Relaxed structures from a DFT study of a free-standing (111) film of 5 cation layers cut from polar orthorhombic (Pca21) HfO2; polar axis c, with 1 × (3 O replaced by 2 N) on each face per 45 Å² cell

They can include metastable forms, forms that only their symmetry keeps from distorting, and reference structures, such as a clean host or a free molecule. Many lattices were held, and may come from another functional. Learned potentials proposed many of the starting structures, and made any amorphous part.

A film (20 Hf, 4 N and 34 O atoms), relaxed in r2SCAN+rVV10:
58
Lattice="7.1084 0 0 3.5377 6.319 0 0 0 27.6" pbc="T T F"
N 5.087 5.799 7.023
O 8.735 4.94 7.163
O 3.326 2.663 7.347
O 7.039 2.523 7.416
Hf 1.698 1.4 7.806
Hf 6.835 4.822 7.816
Hf 3.483 4.785 7.886
Hf 5.137 1.781 8.15
N 3.556 0.395 8.624
O 5.197 3.782 8.671
O 6.678 0.316 8.824
O 1.578 1.799 9.833
O 7.177 4.472 10.057
O 5.032 1.84 10.168
O 3.311 4.394 10.214
Hf 3.452 0.489 10.651
Hf 6.988 0.446 10.849
Hf 5.358 3.759 10.805
Hf 8.758 3.517 11.043
O 5.244 5.836 11.256
O 8.723 6.043 11.561
O 6.964 2.346 11.651
O 2.988 2.159 11.946
O 5.093 3.632 12.84
O 8.242 3.988 12.952
O 7.144 0.246 13.131
O 3.345 0.123 13.64
Hf 6.968 2.497 13.755
Hf 8.876 5.734 13.784
Hf 3.49 2.287 13.936
Hf 5.156 5.438 13.94
O 5.322 1.46 14.47
O 3.303 4.297 14.488
O 1.574 1.999 14.645
O 6.356 4.062 14.984
O 8.642 5.508 15.836
O 4.61 6.008 15.821
O 3.583 2.256 16.156
Hf 3.371 4.466 16.607
O 6.87 2.115 16.732
Hf 5.164 1.047 16.881
Hf 1.754 1.377 16.866
Hf 7.018 4.264 16.957
O 6.83 6.296 17.38
O 8.894 3.468 17.505
O 4.993 3.981 17.66
O 9.986 5.967 17.989
O 4.733 1.573 18.785
N 1.604 1.233 18.939
N 7.03 4.326 19.062
Hf 6.875 6.287 19.542
Hf 8.541 3.101 19.67
Hf 5.223 3.403 19.681
Hf 6.93 0.193 19.894
O 3.272 3.507 20.249
O 5.068 5.45 20.445
O 6.783 2.181 20.558
O 8.621 6.02 20.577

A film (20 Hf, 4 N and 34 O atoms), relaxed in r2SCAN+rVV10:
58
Lattice="7.1084 0 0 3.5377 6.319 0 0 0 27.6" pbc="T T F"
N 5.087 5.788 7.008
O 8.734 4.933 7.146
O 3.325 2.651 7.33
O 7.039 2.512 7.4
Hf 1.698 1.39 7.792
Hf 6.835 4.812 7.8
Hf 3.482 4.774 7.869
Hf 5.138 1.767 8.134
N 3.555 0.385 8.611
O 5.197 3.769 8.652
O 6.679 0.305 8.809
O 1.575 1.793 9.817
O 7.175 4.462 10.043
O 5.038 1.826 10.153
O 3.311 4.382 10.193
Hf 3.454 0.477 10.64
Hf 6.984 0.439 10.835
Hf 5.355 3.75 10.784
Hf 8.759 3.511 11.027
O 5.241 5.826 11.238
O 8.725 6.028 11.547
O 6.965 2.34 11.639
O 2.987 2.146 11.928
O 5.08 3.623 12.82
O 8.266 3.973 12.944
O 7.145 0.23 13.122
O 3.346 0.115 13.615
Hf 6.972 2.489 13.735
Hf 8.875 5.727 13.787
Hf 3.494 2.284 13.916
Hf 5.163 5.422 13.918
O 5.323 1.463 14.433
O 3.302 4.288 14.502
O 1.572 1.981 14.643
O 6.379 4.052 14.955
O 8.633 5.543 15.845
O 4.658 5.983 15.805
O 3.572 2.204 16.128
Hf 3.386 4.466 16.622
O 6.886 2.103 16.711
Hf 1.753 1.385 16.803
Hf 5.17 1.055 16.903
Hf 7.011 4.253 16.951
O 6.787 6.304 17.409
O 8.896 3.472 17.484
O 4.984 3.837 17.627
O 10.099 6.013 17.938
O 1.671 1.317 18.893
O 4.806 1.43 18.86
N 6.995 4.333 19.018
Hf 6.86 6.244 19.544
Hf 5.23 3.337 19.738
Hf 8.497 3.186 19.796
Hf 6.833 0.252 19.913
O 5.011 5.496 20.34
O 3.312 3.213 20.369
O 8.657 5.671 20.503
N 6.833 2.195 20.592

A film (20 Hf, 4 N and 34 O atoms), relaxed in r2SCAN+rVV10:
58
Lattice="7.1084 0 0 3.5377 6.319 0 0 0 27.6" pbc="T T F"
N 5.128 5.874 6.987
O 8.694 5.128 7.089
N 3.303 2.705 7.322
O 7.015 2.639 7.439
Hf 1.673 1.507 7.757
Hf 3.476 4.838 7.754
Hf 6.836 4.847 7.761
Hf 5.052 1.911 8.107
O 3.55 0.385 8.652
O 5.186 3.92 8.7
O 6.6 0.319 8.854
O 1.623 1.709 9.815
O 7.254 4.524 10.022
O 4.777 1.974 10.1
O 3.315 4.46 10.41
Hf 3.462 0.506 10.715
Hf 7.035 0.337 10.835
Hf 5.415 3.759 10.798
Hf 8.771 3.441 11.004
O 5.31 5.8 11.345
O 6.921 2.313 11.539
O 8.709 6.242 11.628
O 2.874 2.074 12.01
O 5.063 3.557 12.818
O 8.194 4.018 12.859
O 7.168 0.236 13.134
O 3.335 0.106 13.693
Hf 6.965 2.453 13.672
Hf 8.869 5.728 13.808
Hf 5.163 5.38 13.883
Hf 3.493 2.255 13.969
O 5.341 1.45 14.431
O 3.287 4.279 14.487
O 1.538 2.05 14.673
O 6.384 4.007 14.934
O 4.683 5.964 15.764
O 8.607 5.515 15.862
O 3.544 2.173 16.152
Hf 3.39 4.456 16.617
Hf 1.714 1.358 16.817
O 6.889 2.114 16.756
Hf 7.004 4.223 16.878
Hf 5.166 1.055 16.998
O 6.742 6.237 17.433
O 8.884 3.521 17.547
O 5.001 3.823 17.616
O 10.221 6.032 17.877
O 1.702 1.353 18.902
N 4.859 1.338 18.959
O 6.952 4.311 18.989
Hf 6.828 6.286 19.504
Hf 8.543 3.248 19.841
Hf 5.186 3.264 19.763
Hf 6.749 0.313 19.857
O 4.963 5.474 20.236
O 8.684 5.428 20.397
O 3.311 3.074 20.486
N 6.873 2.259 20.613

A film (20 Hf, 4 N and 34 O atoms), relaxed in r2SCAN+rVV10:
58
Lattice="7.1084 0 0 3.5377 6.319 0 0 0 27.8" pbc="T T F"
O 3.449 1.803 6.99
O 7.026 2.254 7.493
O 8.646 5.553 7.503
O 5.145 5.619 7.94
Hf 5.139 1.343 7.978
Hf 1.916 1.398 8.185
Hf 7.113 4.208 8.323
Hf 3.265 4.84 8.564
N 8.96 3.367 8.913
O 5.101 3.198 9.073
O 3.701 0.862 9.319
O 6.418 0.324 9.367
O 1.526 1.229 10.337
N 7.045 4.566 10.355
O 3.388 4.529 10.695
Hf 8.704 3.246 11.025
Hf 5.351 3.666 11.117
Hf 3.345 0.274 11.186
Hf 7.091 0.255 11.325
O 6.855 2.287 11.761
O 5.166 0.143 11.966
O 5.277 5.592 11.974
O 3.145 2.199 12.076
O 8.246 4.018 12.998
O 5.135 3.451 13.188
O 7.164 0.279 13.475
O 3.342 0.154 13.888
Hf 6.994 2.495 13.963
Hf 8.861 5.687 14.034
Hf 3.56 2.269 14.182
Hf 5.188 5.346 14.18
O 3.327 4.299 14.705
O 5.374 1.43 14.793
O 1.612 2.087 14.862
O 6.471 4.074 15.205
O 8.672 5.489 16.084
O 4.659 6.014 16.051
O 3.617 2.274 16.385
Hf 3.411 4.48 16.847
O 6.915 2.134 16.996
Hf 5.211 1.052 17.098
Hf 1.79 1.389 17.096
Hf 7.072 4.272 17.214
O 6.875 6.313 17.614
O 8.947 3.479 17.761
O 5.035 3.995 17.893
O 10.027 5.979 18.217
O 4.784 1.585 19.015
N 1.644 1.247 19.17
N 7.074 4.343 19.307
Hf 6.916 6.307 19.774
Hf 8.587 3.11 19.914
Hf 5.262 3.411 19.918
Hf 6.966 0.219 20.123
O 3.319 3.476 20.514
O 5.093 5.462 20.669
O 6.827 2.199 20.8
O 8.665 6.031 20.81

A film (20 Hf, 4 N and 34 O atoms), relaxed in r2SCAN+rVV10:
58
Lattice="7.1084 0 0 3.5377 6.319 0 0 0 27.9" pbc="T T F"
O 3.443 1.801 7.013
O 7.022 2.251 7.515
O 8.64 5.554 7.522
Hf 5.133 1.341 7.999
O 5.142 5.62 7.961
Hf 1.91 1.398 8.211
Hf 7.108 4.206 8.343
Hf 3.26 4.839 8.579
N 8.956 3.369 8.931
O 5.098 3.2 9.089
O 3.699 0.868 9.347
O 6.413 0.322 9.386
O 1.519 1.233 10.359
N 7.041 4.564 10.376
O 3.384 4.524 10.711
Hf 8.701 3.25 11.047
Hf 5.345 3.666 11.13
Hf 3.343 0.276 11.214
Hf 7.081 0.249 11.343
O 6.846 2.285 11.781
O 5.163 0.137 11.99
O 5.268 5.591 11.982
O 3.133 2.196 12.105
O 8.258 4.015 13.023
O 5.119 3.458 13.203
O 7.16 0.266 13.501
O 3.329 0.154 13.893
Hf 6.984 2.481 13.961
Hf 8.844 5.697 14.086
Hf 3.546 2.268 14.21
Hf 5.182 5.337 14.179
O 5.361 1.448 14.774
O 3.319 4.296 14.764
O 1.587 2.079 14.908
O 6.503 4.073 15.199
O 8.633 5.527 16.144
O 4.732 5.986 16.054
O 3.568 2.214 16.421
Hf 3.425 4.485 16.897
O 6.934 2.153 17.01
Hf 1.753 1.388 17.083
Hf 5.204 1.087 17.247
Hf 7.053 4.258 17.178
O 6.787 6.276 17.709
O 8.924 3.557 17.844
O 5.045 3.855 17.883
O 10.25 6.069 18.142
O 1.732 1.385 19.169
N 4.901 1.379 19.218
O 6.988 4.353 19.276
Hf 3.332 0.016 19.777
Hf 5.224 3.295 20.038
Hf 6.789 0.35 20.122
Hf 8.582 3.284 20.121
O 4.994 5.51 20.504
O 8.729 5.466 20.669
O 3.348 3.09 20.763
N 6.91 2.295 20.887

A film (20 Hf, 4 N and 34 O atoms), relaxed in r2SCAN+rVV10:
58
Lattice="7.1084 0 0 3.5377 6.319 0 0 0 27.9" pbc="T T F"
O 3.438 1.8 7.022
O 7.015 2.251 7.525
O 8.636 5.55 7.533
Hf 5.128 1.338 8.009
O 5.138 5.613 7.97
Hf 1.905 1.394 8.218
Hf 7.1 4.204 8.356
Hf 3.255 4.835 8.589
N 8.95 3.364 8.941
O 5.091 3.194 9.104
O 6.413 0.319 9.394
O 3.693 0.858 9.353
O 1.517 1.227 10.368
N 7.034 4.561 10.388
O 3.378 4.524 10.722
Hf 8.697 3.244 11.053
Hf 5.338 3.663 11.149
Hf 3.335 0.272 11.222
Hf 7.08 0.248 11.35
O 6.845 2.281 11.791
O 5.159 0.142 11.993
O 5.262 5.589 12.002
O 3.138 2.197 12.109
O 8.249 4.014 13.022
O 5.122 3.451 13.222
O 7.147 0.265 13.51
O 3.335 0.149 13.903
Hf 6.982 2.476 13.974
Hf 8.844 5.68 14.066
Hf 3.538 2.266 14.223
Hf 5.177 5.346 14.21
O 5.361 1.438 14.834
O 3.324 4.295 14.767
O 1.593 2.075 14.873
O 6.494 4.07 15.213
O 8.64 5.501 16.11
O 4.721 5.989 16.092
O 3.571 2.236 16.442
Hf 3.412 4.486 16.908
O 6.91 2.141 17.018
Hf 5.203 1.044 17.137
Hf 1.761 1.391 17.175
Hf 7.036 4.245 17.19
O 6.873 6.264 17.703
O 8.904 3.544 17.825
O 5.034 3.925 17.93
O 10.116 6.053 18.171
O 4.802 1.495 19.087
N 1.7 1.305 19.221
O 7.002 4.326 19.297
Hf 3.342 0.002 19.785
Hf 6.971 0.314 20.141
Hf 8.568 3.173 20.083
Hf 5.218 3.322 20.052
O 5.066 5.426 20.621
O 8.723 5.659 20.621
O 3.349 3.124 20.753
N 6.839 2.25 20.878
